Relaxed structures from a DFT study of BCl2 adsorbed on Rh(211)

They can include metastable forms and reference structures, such as a clean host or a free molecule. Learned potentials proposed many of the starting structures, and made any amorphous part.

A slab (BCl2Rh72), relaxed in rev-vdW-DF2 with the first 36 atoms held:
75
Lattice="10.4379 0 0 -2.0876 10.227 0 0 0 25" pbc="T T F"
Rh 9.394 0.852 6
Rh 7.307 2.557 6
Rh 5.219 4.261 6
Rh 3.131 5.966 6
Rh 1.044 7.67 6
Rh -1.044 9.375 6
Rh 3.479 0 6.778
Rh 1.392 1.704 6.778
Rh -0.696 3.409 6.778
Rh 7.654 5.114 6.778
Rh 5.567 6.818 6.778
Rh 3.479 8.523 6.778
Rh 5.915 0.852 7.556
Rh 3.827 2.557 7.556
Rh 1.74 4.261 7.556
Rh -0.348 5.966 7.556
Rh 8.002 7.67 7.556
Rh 5.915 9.375 7.556
Rh 0 0 8.334
Rh 8.35 1.704 8.334
Rh 6.263 3.409 8.334
Rh 4.175 5.114 8.334
Rh 2.088 6.818 8.334
Rh 0 8.523 8.334
Rh 2.436 0.852 9.112
Rh 0.348 2.557 9.112
Rh 8.698 4.261 9.112
Rh 6.611 5.966 9.112
Rh 4.523 7.67 9.112
Rh 2.436 9.375 9.112
Rh 6.959 0 9.89
Rh 4.871 1.704 9.89
Rh 2.783 3.409 9.89
Rh 0.696 5.114 9.89
Rh -1.392 6.818 9.89
Rh 6.959 8.523 9.89
Rh 9.386 0.834 10.647
Rh 7.297 2.547 10.642
Rh 5.199 4.257 10.639
Rh 1.04 7.667 10.645
Rh 3.12 5.955 10.652
Rh -1.05 9.36 10.654
Rh 1.373 1.679 11.399
Rh 9.717 3.387 11.401
Rh 7.636 5.085 11.414
Rh 5.559 6.785 11.423
Rh 3.464 8.501 11.398
Rh 1.375 10.205 11.399
Rh 5.915 0.852 12.182
Rh 3.834 2.547 12.185
Rh 1.736 4.263 12.173
Rh -0.351 5.969 12.169
Rh 7.998 7.658 12.183
Rh 5.907 9.378 12.177
Rh 8.373 1.685 12.984
Rh 6.238 3.398 13.05
Rh 4.155 5.12 13.016
Rh 2.081 6.821 13.04
Rh 0.002 8.518 13.04
Rh -2.079 10.221 13.034
Rh 2.436 0.842 13.697
Rh 0.345 2.545 13.698
Rh 4.51 7.692 13.693
Rh 2.425 9.36 13.7
Rh 8.699 4.209 13.8
Rh 6.591 5.981 13.77
Rh 2.741 3.376 14.411
Rh 0.663 5.062 14.413
Rh 9.04 6.798 14.416
Rh 6.945 8.512 14.413
Rh 4.808 1.684 14.458
Rh 4.884 10.202 14.454
B 7.043 3.609 14.939
Cl 6.803 1.935 16.024
Cl 6.4 4.952 16.075

A slab (BCl2Rh72), relaxed in rev-vdW-DF2 with the first 36 atoms held:
75
Lattice="10.4379 0 0 -2.0876 10.227 0 0 0 25" pbc="T T F"
Rh 9.394 0.852 6
Rh 7.307 2.557 6
Rh 5.219 4.261 6
Rh 3.131 5.966 6
Rh 1.044 7.67 6
Rh -1.044 9.375 6
Rh 3.479 0 6.778
Rh 1.392 1.704 6.778
Rh -0.696 3.409 6.778
Rh 7.654 5.114 6.778
Rh 5.567 6.818 6.778
Rh 3.479 8.523 6.778
Rh 5.915 0.852 7.556
Rh 3.827 2.557 7.556
Rh 1.74 4.261 7.556
Rh -0.348 5.966 7.556
Rh 8.002 7.67 7.556
Rh 5.915 9.375 7.556
Rh 0 0 8.334
Rh 8.35 1.704 8.334
Rh 6.263 3.409 8.334
Rh 4.175 5.114 8.334
Rh 2.088 6.818 8.334
Rh 0 8.523 8.334
Rh 2.436 0.852 9.112
Rh 0.348 2.557 9.112
Rh 8.698 4.261 9.112
Rh 6.611 5.966 9.112
Rh 4.523 7.67 9.112
Rh 2.436 9.375 9.112
Rh 6.959 0 9.89
Rh 4.871 1.704 9.89
Rh 2.783 3.409 9.89
Rh 0.696 5.114 9.89
Rh -1.392 6.818 9.89
Rh 6.959 8.523 9.89
Rh 3.125 5.951 10.647
Rh 1.031 7.661 10.647
Rh 9.385 0.843 10.661
Rh 7.299 2.546 10.661
Rh 5.211 4.243 10.655
Rh -1.06 9.364 10.655
Rh 1.373 1.683 11.4
Rh 9.725 3.388 11.396
Rh 7.637 5.091 11.4
Rh 5.552 6.787 11.385
Rh 3.465 8.505 11.405
Rh 1.365 10.206 11.385
Rh 5.924 0.84 12.19
Rh 3.831 2.543 12.177
Rh 1.738 4.264 12.183
Rh -0.345 5.965 12.183
Rh 7.988 7.671 12.177
Rh 5.901 9.382 12.19
Rh 10.431 0.006 13.041
Rh 6.271 3.403 13.041
Rh 4.183 5.101 13.027
Rh 2.081 6.81 12.97
Rh -0.013 8.528 13.027
Rh 8.346 1.699 13.063
Rh 2.426 0.836 13.693
Rh 0.342 2.576 13.703
Rh 8.719 4.26 13.703
Rh 6.597 5.954 13.693
Rh 4.504 7.629 13.757
Rh 2.399 9.347 13.757
Rh 4.819 1.681 14.415
Rh 2.763 3.362 14.41
Rh 9.004 6.788 14.41
Rh 6.946 8.467 14.415
Rh 0.713 5.135 14.484
Rh 4.832 10.179 14.479
B 3.042 7.987 15.219
Cl 2 6.711 16.115
Cl 3.924 9.067 16.553

A slab (BCl2Rh72), relaxed in rev-vdW-DF2 with the first 36 atoms held:
75
Lattice="10.4379 0 0 -2.0876 10.227 0 0 0 25" pbc="T T F"
Rh 9.394 0.852 6
Rh 7.307 2.557 6
Rh 5.219 4.261 6
Rh 3.131 5.966 6
Rh 1.044 7.67 6
Rh -1.044 9.375 6
Rh 3.479 0 6.778
Rh 1.392 1.704 6.778
Rh -0.696 3.409 6.778
Rh 7.654 5.114 6.778
Rh 5.567 6.818 6.778
Rh 3.479 8.523 6.778
Rh 5.915 0.852 7.556
Rh 3.827 2.557 7.556
Rh 1.74 4.261 7.556
Rh -0.348 5.966 7.556
Rh 8.002 7.67 7.556
Rh 5.915 9.375 7.556
Rh 0 0 8.334
Rh 8.35 1.704 8.334
Rh 6.263 3.409 8.334
Rh 4.175 5.114 8.334
Rh 2.088 6.818 8.334
Rh 0 8.523 8.334
Rh 2.436 0.852 9.112
Rh 0.348 2.557 9.112
Rh 8.698 4.261 9.112
Rh 6.611 5.966 9.112
Rh 4.523 7.67 9.112
Rh 2.436 9.375 9.112
Rh 6.959 0 9.89
Rh 4.871 1.704 9.89
Rh 2.783 3.409 9.89
Rh 0.696 5.114 9.89
Rh -1.392 6.818 9.89
Rh 6.959 8.523 9.89
Rh 5.21 4.24 10.646
Rh 3.121 5.952 10.639
Rh 1.032 7.661 10.646
Rh -1.052 9.363 10.648
Rh 9.38 0.838 10.655
Rh 7.296 2.538 10.656
Rh 1.373 1.685 11.397
Rh 9.722 3.382 11.405
Rh 7.636 5.088 11.391
Rh 5.546 6.795 11.39
Rh 3.452 8.494 11.41
Rh 1.378 10.199 11.417
Rh 5.896 0.833 12.192
Rh 3.818 2.564 12.192
Rh 1.741 4.263 12.18
Rh -0.351 5.958 12.178
Rh 8.003 7.675 12.171
Rh 5.911 9.373 12.176
Rh 8.355 1.702 13.037
Rh 6.256 3.401 13.034
Rh 4.2 5.111 12.986
Rh -0.014 8.526 13.005
Rh -2.082 10.225 13.036
Rh 2.118 6.803 13.084
Rh 2.428 0.876 13.699
Rh 0.344 2.536 13.705
Rh 8.656 4.244 13.696
Rh 6.616 5.959 13.688
Rh 4.553 7.67 13.698
Rh 2.413 9.355 13.777
Rh 4.852 1.676 14.423
Rh 0.627 5.116 14.409
Rh 9.004 6.787 14.412
Rh 6.94 8.485 14.415
Rh 4.857 10.204 14.419
Rh 2.796 3.4 14.468
B 2.055 6.51 15.134
Cl 1.904 8.094 16.069
Cl 3.026 5.228 16.161

A slab (BCl2Rh72), relaxed in rev-vdW-DF2 with the first 36 atoms held:
75
Lattice="10.4379 0 0 -2.0876 10.227 0 0 0 25" pbc="T T F"
Rh 9.394 0.852 6
Rh 7.307 2.557 6
Rh 5.219 4.261 6
Rh 3.131 5.966 6
Rh 1.044 7.67 6
Rh -1.044 9.375 6
Rh 3.479 0 6.778
Rh 1.392 1.704 6.778
Rh -0.696 3.409 6.778
Rh 7.654 5.114 6.778
Rh 5.567 6.818 6.778
Rh 3.479 8.523 6.778
Rh 5.915 0.852 7.556
Rh 3.827 2.557 7.556
Rh 1.74 4.261 7.556
Rh -0.348 5.966 7.556
Rh 8.002 7.67 7.556
Rh 5.915 9.375 7.556
Rh 0 0 8.334
Rh 8.35 1.704 8.334
Rh 6.263 3.409 8.334
Rh 4.175 5.114 8.334
Rh 2.088 6.818 8.334
Rh 0 8.523 8.334
Rh 2.436 0.852 9.112
Rh 0.348 2.557 9.112
Rh 8.698 4.261 9.112
Rh 6.611 5.966 9.112
Rh 4.523 7.67 9.112
Rh 2.436 9.375 9.112
Rh 6.959 0 9.89
Rh 4.871 1.704 9.89
Rh 2.783 3.409 9.89
Rh 0.696 5.114 9.89
Rh -1.392 6.818 9.89
Rh 6.959 8.523 9.89
Rh 9.387 0.838 10.645
Rh 7.295 2.544 10.638
Rh 5.2 4.249 10.646
Rh -1.054 9.365 10.649
Rh 3.115 5.952 10.656
Rh 1.032 7.654 10.656
Rh 1.366 1.686 11.418
Rh 9.72 3.377 11.409
Rh 7.636 5.088 11.39
Rh 5.545 6.795 11.391
Rh 3.457 8.498 11.405
Rh 1.376 10.205 11.397
Rh 5.916 0.854 12.18
Rh 3.836 2.55 12.192
Rh 1.725 4.239 12.192
Rh -0.348 5.962 12.176
Rh 8.007 7.671 12.171
Rh 5.908 9.37 12.177
Rh 6.255 3.432 12.986
Rh 4.169 5.105 13.034
Rh 2.084 6.822 13.037
Rh -0.003 8.528 13.036
Rh -2.082 10.214 13.006
Rh 8.33 1.731 13.083
Rh 2.461 0.849 13.7
Rh 8.692 4.291 13.697
Rh 6.603 5.97 13.688
Rh 4.514 7.626 13.697
Rh 2.417 9.366 13.705
Rh 0.332 2.531 13.778
Rh 2.759 3.385 14.424
Rh 0.675 5.095 14.419
Rh 9.013 6.792 14.415
Rh 6.936 8.475 14.412
Rh 4.887 10.161 14.408
Rh 4.86 1.714 14.469
B 8.053 1.612 15.133
Cl 9.634 1.778 16.069
Cl 6.604 2.313 16.157

A slab (BCl2Rh72), relaxed in rev-vdW-DF2 with the first 36 atoms held:
75
Lattice="10.4379 0 0 -2.0876 10.227 0 0 0 25" pbc="T T F"
Rh 9.394 0.852 6
Rh 7.307 2.557 6
Rh 5.219 4.261 6
Rh 3.131 5.966 6
Rh 1.044 7.67 6
Rh -1.044 9.375 6
Rh 3.479 0 6.778
Rh 1.392 1.704 6.778
Rh -0.696 3.409 6.778
Rh 7.654 5.114 6.778
Rh 5.567 6.818 6.778
Rh 3.479 8.523 6.778
Rh 5.915 0.852 7.556
Rh 3.827 2.557 7.556
Rh 1.74 4.261 7.556
Rh -0.348 5.966 7.556
Rh 8.002 7.67 7.556
Rh 5.915 9.375 7.556
Rh 0 0 8.334
Rh 8.35 1.704 8.334
Rh 6.263 3.409 8.334
Rh 4.175 5.114 8.334
Rh 2.088 6.818 8.334
Rh 0 8.523 8.334
Rh 2.436 0.852 9.112
Rh 0.348 2.557 9.112
Rh 8.698 4.261 9.112
Rh 6.611 5.966 9.112
Rh 4.523 7.67 9.112
Rh 2.436 9.375 9.112
Rh 6.959 0 9.89
Rh 4.871 1.704 9.89
Rh 2.783 3.409 9.89
Rh 0.696 5.114 9.89
Rh -1.392 6.818 9.89
Rh 6.959 8.523 9.89
Rh 9.386 0.835 10.66
Rh 7.299 2.544 10.653
Rh 5.202 4.246 10.653
Rh 3.122 5.956 10.659
Rh 1.037 7.659 10.659
Rh -1.056 9.359 10.658
Rh 1.379 1.679 11.398
Rh 9.734 3.394 11.388
Rh 7.634 5.092 11.397
Rh 5.557 6.789 11.375
Rh 3.461 8.5 11.413
Rh 1.367 10.212 11.38
Rh 5.915 0.848 12.195
Rh 3.841 2.541 12.196
Rh 1.746 4.258 12.179
Rh -0.347 5.967 12.179
Rh 7.993 7.677 12.179
Rh 5.889 9.385 12.215
Rh 0.006 0.001 13.042
Rh 8.368 1.719 13.013
Rh 6.269 3.417 13.017
Rh 4.176 5.114 13.027
Rh 2.077 6.803 13.041
Rh 0.006 8.523 13.034
Rh 2.449 0.843 13.693
Rh 0.343 2.55 13.691
Rh 8.699 4.255 13.691
Rh 6.604 5.965 13.689
Rh 4.527 7.63 13.752
Rh 2.399 9.347 13.768
Rh 2.742 3.378 14.416
Rh 0.66 5.065 14.421
Rh 9.014 6.779 14.414
Rh 6.963 8.475 14.427
Rh 4.83 1.745 14.471
Rh 4.855 10.167 14.513
B 3.594 8.609 15.304
Cl 6.294 1.427 16.264
Cl 3.195 8.147 16.929
